Relaxed structures from a DFT study of gaseous BCl2(OH); name: dichloro(hydroxy)borane

They can include metastable forms and fragments. An ion may have rearranged or come apart. Learned potentials proposed many of the starting structures.

The neutral form of BCl2(OH) (1 B, 2 Cl, 1 H and 1 O atoms, singlet), relaxed in ωB97X-D3(BJ):
5
pbc="F F F"
B 0.043 -0.262 -0.167
Cl 0.441 -1.957 -0.314
Cl -0.37 0.667 -1.609
O 0.059 0.309 1.051
H -0.173 1.243 1.038

The cation of BCl2(OH) (1 B, 2 Cl, 1 H and 1 O atoms, charge +1, doublet), relaxed in ωB97X-D3(BJ):
5
pbc="F F F"
B -0.037 -0.015 -0.186
Cl 0.388 -1.727 -0.336
Cl -0.463 0.178 -1.901
O -0.069 0.875 0.754
H 0.181 0.689 1.67

The anion of BCl2(OH) (1 B, 2 Cl, 1 H and 1 O atoms, charge -1, doublet), relaxed in ωB97X-D3(BJ):
5
pbc="F F F"
B 0.43 -0.148 -0.186
Cl 0.4 -2.014 -0.291
Cl -0.577 0.642 -1.62
O -0.027 0.292 1.083
H -0.226 1.228 1.014
